Relaxed crystal structures

LiCu2 (Fd-3m), relaxed in r2SCAN:
{"group": "Fd-3m", "origin": 2, "cell": {"a": 6.838}, "sites": [["Li", "8a", 0.125, 0.125, 0.125], ["Cu", "16d", 0.5, 0.5, 0.5]]}

Cu2Au (Cmcm), relaxed in r2SCAN:
{"group": "Cmcm", "cell": {"a": 3.663, "b": 11.55, "c": 3.847}, "sites": [["Cu", "4c", 0, 0.0896, 0.25], ["Cu", "4c", 0, 0.7477, 0.25], ["Au", "4c", 0, 0.4103, 0.25]]}

Cu5Au4 (I4/mmm), relaxed in r2SCAN:
{"group": "I4/mmm", "cell": {"a": 8.149, "c": 3.865}, "sites": [["Cu", "2a", 0, 0, 0], ["Cu", "8h", 0.339, 0.339, 0], ["Au", "8i", 0.316, 0, 0]]}

Li3Cu8 (P-1), relaxed in r2SCAN:
{"group": "P-1", "cell": {"a": 4.412, "b": 5.708, "c": 5.782, "alpha": 108.28, "beta": 98.42, "gamma": 104.79}, "sites": [["Li", "1a", 0, 0, 0], ["Li", "2i", 0.3647, 0.4555, 0.2692], ["Cu", "2i", 0.0949, 0.3741, 0.8119], ["Cu", "2i", 0.1851, 0.7309, 0.6367], ["Cu", "2i", 0.2675, 0.0798, 0.4624], ["Cu", "2i", 0.4416, 0.8231, 0.0938]]}

CuAg (P4/nmm), relaxed in r2SCAN:
{"group": "P4/nmm", "origin": 2, "cell": {"a": 2.89, "c": 20.665}, "sites": [["Cu", "2c", 0.25, 0.25, 0.0333], ["Cu", "2c", 0.25, 0.25, 0.166], ["Cu", "2c", 0.25, 0.25, 0.9002], ["Ag", "2c", 0.25, 0.25, 0.3506], ["Ag", "2c", 0.25, 0.25, 0.5498], ["Ag", "2c", 0.25, 0.25, 0.7495]]}

Cu4Ag (I4/m), relaxed in r2SCAN:
{"group": "I4/m", "cell": {"a": 5.881, "c": 3.658}, "sites": [["Ag", "2a", 0, 0, 0], ["Cu", "8h", 0.1924, 0.4048, 0]]}
